Relaxed structures from a DFT study of the gas-phase reaction Si(CH3)3(NHSi(CH3)3) + SiH3OH → Si(CH3)3(OSiH3) + Si(CH3)3(NH2); second reactant: a molecular model of a lone silanol, in its smallest model, surface modeled: silica

They can include metastable forms and fragments. Learned potentials proposed many of the starting structures.

A free molecule (3 C, 12 H, 1 O and 2 Si atoms, singlet), relaxed in ωB97X-D3(BJ):
18
pbc="F F F"
C 1.341 1.082 0.529
H 2.189 0.735 1.143
H 0.927 1.986 1.003
H 1.74 1.367 -0.458
Si 0.045 -0.254 0.375
C 0.762 -1.753 -0.472
H 0.002 -2.543 -0.586
H 1.139 -1.497 -1.475
H 1.601 -2.169 0.108
C -0.657 -0.701 2.04
H -1.448 -1.461 1.941
H -1.094 0.182 2.534
H 0.126 -1.108 2.7
O -1.206 0.326 -0.546
Si -1.334 1.239 -1.893
H -1.019 2.662 -1.596
H -2.723 1.143 -2.406
H -0.39 0.764 -2.942

The reactants' complex (6 C, 23 H, 1 N, 1 O and 3 Si atoms, singlet), relaxed in ωB97X-D3(BJ):
34
pbc="F F F"
C 0.27 0.328 2.893
H -0.538 -0.267 3.347
H -0.134 1.325 2.656
H 1.059 0.463 3.651
Si 0.971 -0.514 1.375
C 2.324 0.556 0.664
H 2.827 0.051 -0.175
H 3.08 0.766 1.439
H 1.943 1.521 0.299
C 1.658 -2.19 1.833
H 2.061 -2.701 0.945
H 2.476 -2.089 2.564
H 0.886 -2.835 2.283
N -0.272 -0.804 0.17
H -0.57 -1.774 0.169
Si -1.565 0.28 -0.298
C -2.332 -0.389 -1.864
H -1.598 -0.452 -2.681
H -3.161 0.256 -2.197
H -2.743 -1.399 -1.699
C -2.893 0.391 1.016
H -3.312 -0.604 1.238
H -2.505 0.811 1.956
H -3.722 1.032 0.675
C -0.827 1.973 -0.581
H -1.612 2.666 -0.922
H -0.039 1.955 -1.349
H -0.395 2.391 0.342
O 1.275 -1.163 -2.229
H 0.743 -0.986 -1.422
Si 1.582 0.064 -3.268
H 2.449 -0.478 -4.343
H 0.336 0.61 -3.881
H 2.279 1.205 -2.608
